Relaxed structures from a DFT study of ZnEt2 adsorbed on bare Pt(111)

They can include metastable forms and reference structures, such as a clean host or a free molecule. Learned potentials proposed many of the starting structures, and made any amorphous part.

A slab (C4H10Pt64Zn), relaxed in r2SCAN+rVV10 with the first 32 atoms held:
79
Lattice="11.1024 0 0 -5.5512 9.615 0 0 0 31" pbc="T T F"
Pt 0 1.603 5
Pt 2.776 1.603 5
Pt 5.551 1.603 5
Pt 8.327 1.603 5
Pt -1.388 4.006 5
Pt 1.388 4.006 5
Pt 4.163 4.006 5
Pt 6.939 4.006 5
Pt -2.776 6.41 5
Pt 0 6.41 5
Pt 2.776 6.41 5
Pt 5.551 6.41 5
Pt -4.163 8.814 5
Pt -1.388 8.814 5
Pt 1.388 8.814 5
Pt 4.163 8.814 5
Pt 1.388 0.801 7.266
Pt 4.163 0.801 7.266
Pt 6.939 0.801 7.266
Pt 9.715 0.801 7.266
Pt 0 3.205 7.266
Pt 2.776 3.205 7.266
Pt 5.551 3.205 7.266
Pt 8.327 3.205 7.266
Pt -1.388 5.609 7.266
Pt 1.388 5.609 7.266
Pt 4.163 5.609 7.266
Pt 6.939 5.609 7.266
Pt -2.776 8.012 7.266
Pt 0 8.012 7.266
Pt 2.776 8.012 7.266
Pt 5.551 8.012 7.266
Pt 11.101 -0.001 9.505
Pt -1.382 2.409 9.504
Pt 1.387 2.413 9.509
Pt 4.16 2.407 9.51
Pt 6.941 2.402 9.506
Pt -2.773 4.808 9.506
Pt 0.003 4.828 9.547
Pt 2.775 4.81 9.53
Pt 5.549 4.809 9.509
Pt -4.163 7.211 9.502
Pt -1.368 7.202 9.538
Pt 4.149 7.205 9.515
Pt -2.774 9.613 9.502
Pt 0.002 9.612 9.505
Pt 2.774 9.607 9.503
Pt 1.373 7.191 9.559
Pt 0.001 1.597 11.79
Pt 2.777 1.592 11.79
Pt 5.557 1.596 11.786
Pt 8.331 1.6 11.785
Pt -1.388 4 11.787
Pt 1.368 3.988 11.814
Pt 4.196 3.987 11.811
Pt 6.949 4.003 11.786
Pt -2.784 6.412 11.779
Pt 5.56 6.413 11.791
Pt -4.165 8.814 11.789
Pt -1.394 8.818 11.784
Pt 1.395 8.814 11.782
Pt 4.167 8.812 11.791
Pt 2.785 6.425 11.85
Pt -0.018 6.421 12.023
Zn 2.856 4.774 13.807
C -0.205 6.426 14.089
H -1.28 6.513 14.271
H 0.119 5.428 14.394
H 0.232 8.515 14.482
H 1.644 7.454 14.597
C 0.569 7.52 14.784
H 2.349 2.174 15.274
H 0.83 3.052 15.311
C 2.581 4.304 15.684
C 1.818 2.987 15.774
H 0.413 7.433 15.868
H 3.57 4.236 16.143
H 2.044 5.127 16.161
H 1.67 2.687 16.818

A slab (C4H10Pt64Zn), relaxed in r2SCAN+rVV10 with the first 32 atoms held:
79
Lattice="11.1024 0 0 -5.5512 9.615 0 0 0 31" pbc="T T F"
Pt 0 1.603 5
Pt 2.776 1.603 5
Pt 5.551 1.603 5
Pt 8.327 1.603 5
Pt -1.388 4.006 5
Pt 1.388 4.006 5
Pt 4.163 4.006 5
Pt 6.939 4.006 5
Pt -2.776 6.41 5
Pt 0 6.41 5
Pt 2.776 6.41 5
Pt 5.551 6.41 5
Pt -4.163 8.814 5
Pt -1.388 8.814 5
Pt 1.388 8.814 5
Pt 4.163 8.814 5
Pt 1.388 0.801 7.266
Pt 4.163 0.801 7.266
Pt 6.939 0.801 7.266
Pt 9.715 0.801 7.266
Pt 0 3.205 7.266
Pt 2.776 3.205 7.266
Pt 5.551 3.205 7.266
Pt 8.327 3.205 7.266
Pt -1.388 5.609 7.266
Pt 1.388 5.609 7.266
Pt 4.163 5.609 7.266
Pt 6.939 5.609 7.266
Pt -2.776 8.012 7.266
Pt 0 8.012 7.266
Pt 2.776 8.012 7.266
Pt 5.551 8.012 7.266
Pt 2.779 0.005 9.502
Pt 5.551 0 9.503
Pt -1.384 2.407 9.508
Pt 1.391 2.409 9.509
Pt 4.162 2.424 9.54
Pt 6.94 2.404 9.507
Pt 0.012 4.809 9.516
Pt 5.531 4.796 9.545
Pt 8.325 4.808 9.504
Pt -1.383 7.209 9.503
Pt 1.395 7.2 9.519
Pt 4.155 7.205 9.516
Pt 6.935 7.205 9.501
Pt 2.774 9.612 9.508
Pt 5.551 9.613 9.506
Pt 2.796 4.8 9.566
Pt 0.004 1.601 11.789
Pt 2.778 1.595 11.787
Pt 5.558 1.591 11.779
Pt 8.334 1.6 11.788
Pt -1.393 4 11.794
Pt 1.391 3.985 11.814
Pt 6.953 4.009 11.785
Pt -2.775 6.412 11.786
Pt -0.024 6.428 11.809
Pt 2.788 6.42 11.847
Pt 5.557 6.415 11.783
Pt -4.162 8.815 11.785
Pt -1.39 8.815 11.785
Pt 1.392 8.824 11.794
Pt 4.168 8.813 11.789
Pt 4.191 3.991 12.025
Zn 1.328 5.66 13.806
C 4.278 3.828 14.091
H 4.869 2.927 14.275
H 3.246 3.634 14.393
H 5.899 5.216 14.485
H 4.289 5.943 14.601
C 4.864 5.032 14.787
H -0.754 4.065 15.317
H 0.717 3.109 15.367
C 1.042 5.244 15.692
C 0.214 3.969 15.815
H 4.863 4.853 15.87
H 0.536 6.105 16.136
H 2.021 5.148 16.169
H 0.018 3.724 16.865

A slab (C4H10Pt64Zn), relaxed in r2SCAN+rVV10 with the first 32 atoms held:
79
Lattice="11.1024 0 0 -5.5512 9.615 0 0 0 31" pbc="T T F"
Pt 0 1.603 5
Pt 2.776 1.603 5
Pt 5.551 1.603 5
Pt 8.327 1.603 5
Pt -1.388 4.006 5
Pt 1.388 4.006 5
Pt 4.163 4.006 5
Pt 6.939 4.006 5
Pt -2.776 6.41 5
Pt 0 6.41 5
Pt 2.776 6.41 5
Pt 5.551 6.41 5
Pt -4.163 8.814 5
Pt -1.388 8.814 5
Pt 1.388 8.814 5
Pt 4.163 8.814 5
Pt 1.388 0.801 7.266
Pt 4.163 0.801 7.266
Pt 6.939 0.801 7.266
Pt 9.715 0.801 7.266
Pt 0 3.205 7.266
Pt 2.776 3.205 7.266
Pt 5.551 3.205 7.266
Pt 8.327 3.205 7.266
Pt -1.388 5.609 7.266
Pt 1.388 5.609 7.266
Pt 4.163 5.609 7.266
Pt 6.939 5.609 7.266
Pt -2.776 8.012 7.266
Pt 0 8.012 7.266
Pt 2.776 8.012 7.266
Pt 5.551 8.012 7.266
Pt 2.773 0 9.505
Pt 5.556 0.001 9.51
Pt 8.33 -0.001 9.53
Pt -1.37 2.391 9.547
Pt 1.371 2.391 9.538
Pt 4.162 2.403 9.502
Pt 6.949 2.4 9.509
Pt 0 4.805 9.505
Pt 2.776 4.808 9.502
Pt 5.552 4.809 9.505
Pt 8.329 4.8 9.504
Pt -1.39 7.21 9.506
Pt 1.391 7.212 9.509
Pt 4.166 7.226 9.515
Pt 6.934 7.217 9.503
Pt -0.009 0.023 9.559
Pt 2.784 1.605 11.784
Pt 5.543 1.607 11.79
Pt 8.323 1.63 11.812
Pt -1.391 4.01 11.787
Pt 1.396 4.013 11.779
Pt 4.166 4.007 11.789
Pt 6.935 4.009 11.79
Pt -2.779 6.408 11.785
Pt -0.005 6.403 11.787
Pt 2.775 6.401 11.791
Pt 5.549 6.407 11.791
Pt -4.165 8.808 11.782
Pt -1.394 8.812 11.786
Pt 1.357 8.795 11.813
Pt 4.173 8.798 11.85
Pt 0.021 1.613 12.022
Zn 2.707 9.568 13.807
C 0.126 1.771 14.088
H 0.736 2.659 14.27
H -0.901 1.985 14.396
H 1.722 0.352 14.477
H 5.65 9.27 14.594
C 0.691 0.555 14.78
H 6.317 1.765 15.27
H 7.862 2.598 15.281
C 8.013 0.454 15.68
C 7.294 1.797 15.76
H 0.695 0.732 15.864
H 8.998 0.483 16.152
H 1.886 9.269 16.151
H 7.125 2.094 16.801

A slab (C4H10Pt64Zn), relaxed in r2SCAN+rVV10 with the first 32 atoms held:
79
Lattice="11.1024 0 0 -5.5512 9.615 0 0 0 31" pbc="T T F"
Pt 0 1.603 5
Pt 2.776 1.603 5
Pt 5.551 1.603 5
Pt 8.327 1.603 5
Pt -1.388 4.006 5
Pt 1.388 4.006 5
Pt 4.163 4.006 5
Pt 6.939 4.006 5
Pt -2.776 6.41 5
Pt 0 6.41 5
Pt 2.776 6.41 5
Pt 5.551 6.41 5
Pt -4.163 8.814 5
Pt -1.388 8.814 5
Pt 1.388 8.814 5
Pt 4.163 8.814 5
Pt 1.388 0.801 7.266
Pt 4.163 0.801 7.266
Pt 6.939 0.801 7.266
Pt 9.715 0.801 7.266
Pt 0 3.205 7.266
Pt 2.776 3.205 7.266
Pt 5.551 3.205 7.266
Pt 8.327 3.205 7.266
Pt -1.388 5.609 7.266
Pt 1.388 5.609 7.266
Pt 4.163 5.609 7.266
Pt 6.939 5.609 7.266
Pt -2.776 8.012 7.266
Pt 0 8.012 7.266
Pt 2.776 8.012 7.266
Pt 5.551 8.012 7.266
Pt 2.773 0.001 9.5
Pt -1.386 2.405 9.507
Pt 1.389 2.403 9.503
Pt 4.166 2.409 9.502
Pt 6.941 2.403 9.503
Pt -2.777 4.809 9.508
Pt 0.006 4.808 9.508
Pt 2.784 4.821 9.519
Pt 5.547 4.817 9.515
Pt -1.383 7.212 9.506
Pt 1.401 7.208 9.518
Pt 6.936 7.21 9.508
Pt 0.011 9.614 9.502
Pt 2.794 9.605 9.541
Pt 5.533 9.602 9.543
Pt 4.163 7.233 9.567
Pt 0.012 1.615 11.782
Pt 2.781 1.601 11.786
Pt 5.554 1.602 11.786
Pt 8.323 1.615 11.781
Pt -1.383 4.014 11.788
Pt 1.382 4.005 11.795
Pt 4.165 3.976 11.805
Pt 6.952 4.006 11.793
Pt -2.769 6.414 11.789
Pt 0.007 6.415 11.79
Pt 5.574 6.426 11.815
Pt -4.149 8.82 11.78
Pt -1.379 8.815 11.785
Pt 1.388 8.817 11.79
Pt 2.767 6.416 11.85
Pt 4.167 8.848 12.025
Zn 4.165 5.537 13.804
C 4.089 9.01 14.092
H 9.129 0.342 14.279
H 3.432 8.194 14.406
H 0.528 0.172 14.468
H 5.967 8.022 14.57
C 5.436 8.957 14.771
H 6.325 3.989 15.241
H 6.827 5.672 15.277
C 6.16 4.944 15.747
C 4.699 5.377 15.676
H 5.291 9.03 15.857
H 4.033 4.646 16.14
H 4.532 6.342 16.16
H 6.487 4.825 16.786

A slab (C4H10Pt64Zn), relaxed in r2SCAN+rVV10 with the first 32 atoms held:
79
Lattice="11.1024 0 0 -5.5512 9.615 0 0 0 31" pbc="T T F"
Pt 0 1.6 5
Pt 2.78 1.6 5
Pt 5.55 1.6 5
Pt 8.33 1.6 5
Pt -1.39 4.01 5
Pt 1.39 4.01 5
Pt 4.16 4.01 5
Pt 6.94 4.01 5
Pt -2.78 6.41 5
Pt 0 6.41 5
Pt 2.78 6.41 5
Pt 5.55 6.41 5
Pt -4.16 8.81 5
Pt -1.39 8.81 5
Pt 1.39 8.81 5
Pt 4.16 8.81 5
Pt 1.39 0.8 7.27
Pt 4.16 0.8 7.27
Pt 6.94 0.8 7.27
Pt 9.72 0.8 7.27
Pt 0 3.2 7.27
Pt 2.78 3.2 7.27
Pt 5.55 3.2 7.27
Pt 8.33 3.2 7.27
Pt -1.39 5.61 7.27
Pt 1.39 5.61 7.27
Pt 4.16 5.61 7.27
Pt 6.94 5.61 7.27
Pt -2.78 8.01 7.27
Pt 0 8.01 7.27
Pt 2.78 8.01 7.27
Pt 5.55 8.01 7.27
Pt 1.398 2.398 9.513
Pt 6.922 2.389 9.542
Pt 9.713 2.401 9.508
Pt 0.001 4.807 9.508
Pt 2.777 4.798 9.508
Pt 5.551 4.802 9.508
Pt 8.327 4.805 9.505
Pt -4.161 7.209 9.514
Pt -1.386 7.225 9.518
Pt 1.383 7.215 9.507
Pt 4.161 7.208 9.512
Pt -5.546 9.614 9.515
Pt -2.772 9.612 9.535
Pt 2.774 9.613 9.509
Pt 5.542 0.021 9.562
Pt 4.181 2.389 9.553
Pt -0.009 1.604 11.794
Pt 2.771 1.627 11.818
Pt 8.334 1.603 11.789
Pt -1.386 4.005 11.793
Pt 1.382 4.006 11.794
Pt 4.159 4.008 11.791
Pt 6.946 4.01 11.782
Pt -2.776 6.398 11.795
Pt -0.003 6.405 11.794
Pt 2.771 6.405 11.79
Pt 5.545 6.4 11.791
Pt -4.197 8.792 11.815
Pt 1.385 8.806 11.786
Pt 4.155 8.81 11.79
Pt -1.379 8.796 11.854
Pt 5.57 1.611 12.027
Zn -2.842 9.56 13.809
C 5.668 1.772 14.093
H 6.289 2.653 14.274
H 4.642 2.001 14.397
H 7.242 0.332 14.488
H 0.059 9.273 14.607
C 6.214 0.55 14.79
H 0.61 1.597 15.22
H 2.079 2.557 15.249
C 2.402 0.439 15.675
C 1.57 1.716 15.728
H 6.22 0.731 15.874
H -3.661 9.213 16.149
H 3.375 0.559 16.158
H 1.358 2.008 16.763

A slab (C4H10Pt64Zn), relaxed in r2SCAN+rVV10 with the first 32 atoms held:
79
Lattice="11.1024 0 0 -5.5512 9.615 0 0 0 31" pbc="T T F"
Pt 0 1.603 5
Pt 2.776 1.603 5
Pt 5.551 1.603 5
Pt 8.327 1.603 5
Pt -1.388 4.006 5
Pt 1.388 4.006 5
Pt 4.163 4.006 5
Pt 6.939 4.006 5
Pt -2.776 6.41 5
Pt 0 6.41 5
Pt 2.776 6.41 5
Pt 5.551 6.41 5
Pt -4.163 8.814 5
Pt -1.388 8.814 5
Pt 1.388 8.814 5
Pt 4.163 8.814 5
Pt 1.388 0.801 7.266
Pt 4.163 0.801 7.266
Pt 6.939 0.801 7.266
Pt 9.715 0.801 7.266
Pt 0 3.205 7.266
Pt 2.776 3.205 7.266
Pt 5.551 3.205 7.266
Pt 8.327 3.205 7.266
Pt -1.388 5.609 7.266
Pt 1.388 5.609 7.266
Pt 4.163 5.609 7.266
Pt 6.939 5.609 7.266
Pt -2.776 8.012 7.266
Pt 0 8.012 7.266
Pt 2.776 8.012 7.266
Pt 5.551 8.012 7.266
Pt -1.386 2.407 9.502
Pt 1.387 2.406 9.5
Pt 4.165 2.398 9.52
Pt 6.936 2.398 9.509
Pt -2.775 4.809 9.506
Pt -0.001 4.832 9.541
Pt 2.777 4.806 9.508
Pt 5.551 4.807 9.507
Pt -4.157 7.211 9.505
Pt -1.37 7.208 9.547
Pt 1.37 7.202 9.546
Pt 4.158 7.21 9.505
Pt -5.548 9.613 9.506
Pt -2.768 9.606 9.517
Pt -0.004 9.613 9.526
Pt 2.771 9.608 9.505
Pt -0.003 1.601 11.787
Pt 2.753 1.611 11.803
Pt 5.575 1.609 11.827
Pt 8.329 1.601 11.788
Pt -1.391 3.997 11.784
Pt 1.391 3.998 11.78
Pt 4.168 4.015 11.795
Pt 6.941 4.004 11.787
Pt -2.776 6.411 11.786
Pt 2.784 6.41 11.79
Pt 5.554 6.407 11.787
Pt -4.174 8.806 11.794
Pt -1.389 8.8 11.836
Pt 1.405 8.809 11.794
Pt 4.166 8.813 11.788
Pt 0.003 6.402 12.008
Zn 4.161 0.811 13.806
C 0.015 6.444 14.081
H -0.952 6.878 14.348
H 0.809 7.152 14.332
H 1.189 4.652 14.44
H -0.563 4.388 14.486
C 0.232 5.098 14.728
H 1.996 2.286 15.332
H 3.418 3.322 15.347
C 3.86 1.213 15.694
C 2.965 2.443 15.813
H 0.246 5.223 15.82
H 3.404 0.33 16.148
H 4.838 1.368 16.156
H 2.774 2.69 16.864

A slab (C4H10Pt64Zn), relaxed in rev-vdW-DF2 with the first 32 atoms held:
79
Lattice="11.1835 0 0 -5.5917 9.6852 0 0 0 31.2263" pbc="T T F"
Pt 0 1.615 5.037
Pt 2.796 1.615 5.037
Pt 5.591 1.615 5.037
Pt 8.388 1.615 5.037
Pt -1.398 4.035 5.037
Pt 1.398 4.035 5.037
Pt 4.193 4.035 5.037
Pt 6.99 4.035 5.037
Pt -2.796 6.457 5.037
Pt 0 6.457 5.037
Pt 2.796 6.457 5.037
Pt 5.592 6.457 5.037
Pt -4.193 8.878 5.037
Pt -1.398 8.878 5.037
Pt 1.398 8.878 5.037
Pt 4.193 8.878 5.037
Pt 1.398 0.807 7.319
Pt 4.193 0.807 7.319
Pt 6.99 0.807 7.319
Pt 9.786 0.807 7.319
Pt 0 3.228 7.319
Pt 2.796 3.228 7.319
Pt 5.592 3.228 7.319
Pt 8.388 3.228 7.319
Pt -1.398 5.65 7.319
Pt 1.398 5.65 7.319
Pt 4.193 5.65 7.319
Pt 6.99 5.65 7.319
Pt -2.796 8.07 7.319
Pt 0 8.07 7.319
Pt 2.796 8.07 7.319
Pt 5.592 8.07 7.319
Pt -1.396 2.423 9.571
Pt 1.397 2.422 9.571
Pt 4.195 2.415 9.588
Pt 6.986 2.415 9.579
Pt -2.796 4.843 9.575
Pt 2.796 4.84 9.577
Pt 5.592 4.841 9.576
Pt 0 4.865 9.609
Pt -4.188 7.263 9.575
Pt -1.381 7.258 9.613
Pt 1.38 7.254 9.612
Pt 4.189 7.262 9.575
Pt -5.59 9.682 9.575
Pt -2.79 9.678 9.585
Pt -0.004 9.683 9.592
Pt 2.792 9.679 9.574
Pt -0.003 1.61 11.87
Pt 2.775 1.621 11.889
Pt 5.612 1.62 11.91
Pt 8.389 1.611 11.872
Pt -1.403 4.024 11.864
Pt 1.402 4.025 11.863
Pt 4.197 4.043 11.878
Pt 6.99 4.032 11.872
Pt -2.799 6.455 11.869
Pt 2.804 6.455 11.871
Pt 5.594 6.453 11.872
Pt -4.205 8.869 11.877
Pt -1.401 8.862 11.907
Pt 1.414 8.872 11.874
Pt 4.196 8.876 11.872
Pt 0.002 6.445 12.086
Zn 4.19 0.816 13.924
C 0.014 6.487 14.177
H -0.914 7.018 14.44
H 0.878 7.12 14.427
H -0.774 4.493 14.591
H 1.009 4.58 14.558
C 0.093 5.127 14.836
H 1.959 1.983 15.711
H 3.306 3.135 15.761
C 3.929 1.037 15.866
H 0.108 5.262 15.935
H 3.567 0.068 16.242
C 2.948 2.172 16.155
H 4.924 1.225 16.294
H 2.802 2.297 17.242

A slab (C4H10Pt64Zn), relaxed in vdW-DF2 with the first 32 atoms held:
79
Lattice="11.6431 0 0 -5.8215 10.0832 0 0 0 32.5097" pbc="T T F"
Pt 0 1.681 5.243
Pt 2.911 1.681 5.243
Pt 5.821 1.681 5.243
Pt 8.732 1.681 5.243
Pt -1.456 4.201 5.243
Pt 1.456 4.201 5.243
Pt 4.366 4.201 5.243
Pt 7.277 4.201 5.243
Pt -2.911 6.722 5.243
Pt 0 6.722 5.243
Pt 2.911 6.722 5.243
Pt 5.821 6.722 5.243
Pt -4.366 9.243 5.243
Pt -1.456 9.243 5.243
Pt 1.456 9.243 5.243
Pt 4.366 9.243 5.243
Pt 1.456 0.84 7.62
Pt 4.366 0.84 7.62
Pt 7.277 0.84 7.62
Pt 10.188 0.84 7.62
Pt 0 3.361 7.62
Pt 2.911 3.361 7.62
Pt 5.821 3.361 7.62
Pt 8.732 3.361 7.62
Pt -1.456 5.882 7.62
Pt 1.456 5.882 7.62
Pt 4.366 5.882 7.62
Pt 7.277 5.882 7.62
Pt -2.911 8.402 7.62
Pt 0 8.402 7.62
Pt 2.911 8.402 7.62
Pt 5.821 8.402 7.62
Pt -1.452 2.529 9.961
Pt 1.454 2.526 9.958
Pt 4.368 2.511 9.983
Pt 7.273 2.514 9.97
Pt -2.908 5.046 9.968
Pt 2.91 5.041 9.966
Pt 5.823 5.041 9.966
Pt -0.002 5.081 10.017
Pt 1.427 7.549 10.02
Pt -4.352 7.562 9.965
Pt -1.428 7.557 10.026
Pt 4.357 7.561 9.966
Pt -5.816 10.082 9.964
Pt -2.896 10.07 9.982
Pt -0.007 10.079 9.992
Pt 2.902 10.074 9.964
Pt -0.002 1.679 12.365
Pt 2.882 1.692 12.387
Pt 5.852 1.689 12.418
Pt 8.736 1.681 12.367
Pt -1.458 4.192 12.361
Pt 1.461 4.191 12.354
Pt 4.372 4.217 12.367
Pt 7.279 4.199 12.366
Pt -2.905 6.729 12.37
Pt 2.92 6.724 12.369
Pt 5.829 6.72 12.364
Pt -4.381 9.233 12.369
Pt -1.456 9.229 12.439
Pt 1.481 9.235 12.371
Pt 4.372 9.245 12.366
Pt 0.006 6.71 12.708
Zn 4.356 0.855 14.486
C 0.023 6.777 14.84
H -0.911 7.282 15.09
H 0.867 7.428 15.07
H -0.701 4.764 15.292
H 1.065 4.901 15.265
C 0.14 5.419 15.527
H 2.39 2.569 16.224
H 3.932 3.423 16.214
C 4.128 1.251 16.452
H 0.145 5.579 16.614
C 3.391 2.586 16.661
H 3.58 0.406 16.872
H 5.133 1.263 16.879
H 3.28 2.8 17.731
